Relaxed crystal structures

Ag3GeF7 (Cm), relaxed in r2SCAN:
{"group": "Cm", "cell": {"a": 7.933, "b": 7.545, "c": 5.74, "beta": 116.8}, "sites": [["Ag", "2a", 0, 0, 0], ["Ag", "4b", 0.0199, 0.2334, 0.4023], ["Ge", "2a", 0.5078, 0, 0.9138], ["F", "2a", -0.0115, 0, 0.6073], ["F", "2a", 0.3855, 0, 0.1173], ["F", "2a", 0.6434, 0, 0.7306], ["F", "4b", 0.1632, 0.3291, 0.1262], ["F", "4b", 0.359, 0.1709, 0.7092]]}

Ge5S6 (F-43m), relaxed in r2SCAN:
{"group": "F-43m", "cell": {"a": 10.615}, "sites": [["Ge", "4a", 0, 0, 0], ["Ge", "16e", 0.1338, 0.1338, 0.1338], ["S", "24g", 0.0028, 0.25, 0.25]]}

GeSi4S6 (F-43m), relaxed in r2SCAN:
{"group": "F-43m", "cell": {"a": 10.295}, "sites": [["Ge", "4a", 0, 0, 0], ["Si", "16e", 0.135, 0.135, 0.135], ["S", "24g", 0.0054, 0.25, 0.25]]}

GeSi4Se6 (F-43m), relaxed in r2SCAN:
{"group": "F-43m", "cell": {"a": 10.662}, "sites": [["Ge", "4a", 0, 0, 0], ["Si", "16e", 0.1321, 0.1321, 0.1321], ["Se", "24g", -0.0029, 0.25, 0.25]]}

SnGe4S6 (F-43m), relaxed in r2SCAN:
{"group": "F-43m", "cell": {"a": 11.041}, "sites": [["Sn", "4a", 0, 0, 0], ["Ge", "16e", 0.1381, 0.1381, 0.1381], ["S", "24g", 0.0121, 0.25, 0.25]]}

Ge4CO6 (F-43m), relaxed in r2SCAN:
{"group": "F-43m", "cell": {"a": 8.724}, "sites": [["C", "4a", 0, 0, 0], ["Ge", "16e", 0.1291, 0.1291, 0.1291], ["O", "24g", 0.0197, 0.25, 0.25]]}

Ge5O6 (F-43m), relaxed in r2SCAN:
{"group": "F-43m", "cell": {"a": 9.822}, "sites": [["Ge", "4a", 0, 0, 0], ["Ge", "16e", 0.1416, 0.1416, 0.1416], ["O", "24g", 0.0452, 0.25, 0.25]]}

GeSi4Se4S2 (I-4m2), relaxed in r2SCAN:
{"group": "I-4m2", "cell": {"a": 7.409, "c": 10.67}, "sites": [["Ge", "2a", 0, 0, 0], ["Si", "8i", 0, 0.2676, 0.1319], ["S", "4f", 0, 0.5, 0.0108], ["Se", "8h", 0.2555, 0.7555, 0.25]]}

GaGe3PS6 (R3m), relaxed in HSEsol:
{"group": "R3m", "cell": {"a": 7.21, "c": 18.058}, "sites": [["P", "3a", 0, 0, 0], ["Ga", "3a", 0, 0, 0.1342], ["Ge", "9b", 0.1761, -0.1761, -0.0498], ["S", "9b", -0.1742, 0.1742, 0.1642], ["S", "9b", 0.1691, -0.1691, 0.3322]]}

GeSi4O2S4 (I-4m2), relaxed in r2SCAN:
{"group": "I-4m2", "cell": {"a": 6.896, "c": 10.577}, "sites": [["Ge", "2a", 0, 0, 0], ["Si", "8i", 0, 0.2803, 0.1372], ["O", "4f", 0, 0.5, 0.0741], ["S", "8h", 0.2538, 0.7538, 0.25]]}
